Orthorhombic Ta2NbWRu2 from first principles

Ta2NbWRu2 was modelled from Ta2NbWCo2 (Fmm2; itself a constructed crystal) by replacing Co by Ru.

How was it computed?
The DFT code relaxed the cell in PBEsol, with the DFT code's soft PAW datasets, plane waves to 420 eV, Gaussian smearing of 0.1 eV. A copy was also relaxed with the hybrid HSE06.

Computing times, on virtual CPUs of a shared AMD EPYC server
Method | k-points | One run
PBEsol | 10×10×10 | 71 s on 1 CPU
r2SCAN | 10×10×10 | 2.2 min on 1 CPU
HSE06 | 8×8×8 | 61 s on 6 CPUs
One run is the wall time to compute the 6-atom cell from scratch, at fixed geometry with those k-points, plus any analysis of its bands, orbitals and charges, which differs between methods.

The plasma energy is the unscreened one, from the bands' slopes on the Fermi surface, which was sampled on a fine grid of its own, and not on the k-mesh. It is not the plasmon's energy, which is shifted by transitions between bands. Among metals that have been measured, Drude fits to optical data mostly come within 10% of such values for simple and noble metals. They are up to about 40% lower for transition metals and their compounds, and lower still for strongly correlated ones. The mean over directions is a root mean square. Spin-orbit coupling can matter with Ta and W: in tests on metals with 5d elements, it lowered the plasma energy by 5% typically and 17% at most. The product ρλ of resistivity and mean free path follows from the Fermi surface alone, which was sampled on a fine grid of its own, and not on the k-mesh. It assumes one mean free path λ for all electrons, and gives neither ρ nor λ by itself. The smaller it is, the less resistivity a thin film's or wire's surfaces add. As a guide to real films it is rough: among metals that have been measured, fits to resistivity against thickness match it for some, and are larger for most, at times tenfold. The mean over directions is a harmonic one. Spin-orbit coupling can matter with Ta and W: in tests on W and Pt, it raised ρλ by 10 to 25%. HSE06 tends to make a metal's bands too wide and its moments too large, so a GGA is often nearer to measurement.

Where are the atoms?
The crystal is orthorhombic (Fmm2). Its primitive cell in POSCAR format:
Ta2NbWRu2
1.0
0 4.3664 4.3629
2.5958 0 4.3629
2.5958 4.3664 0
Ru Nb Ta W
2 1 2 1
Direct
0.2497 0.2497 0.2503
0.7497 0.7497 0.7503
0.3467 0.3467 0.6533
0.1591 0.8404 0.1596
0.8404 0.1591 0.8409
0.6561 0.6561 0.3439

What does the calculation predict?
Formation energy (eV/atom): PBEsol gives 0.020, HSE06 gives −0.060
Volume per atom (Å³): PBEsol gives 16.48, HSE06 gives 16.65
Drude plasma energy (mean over directions), in eV: PBEsol gives 3.79
Resistivity times mean free path, ρλ (mean over directions), in 10⁻¹⁶ Ω m²: PBEsol gives 11.0

It has no band gap in PBEsol. It has none in HSE06 either.

What is known of its stability?
At 0 K, PBEsol finds an imaginary vibration in a supercell of 384 atoms, which may only come from too few k-points.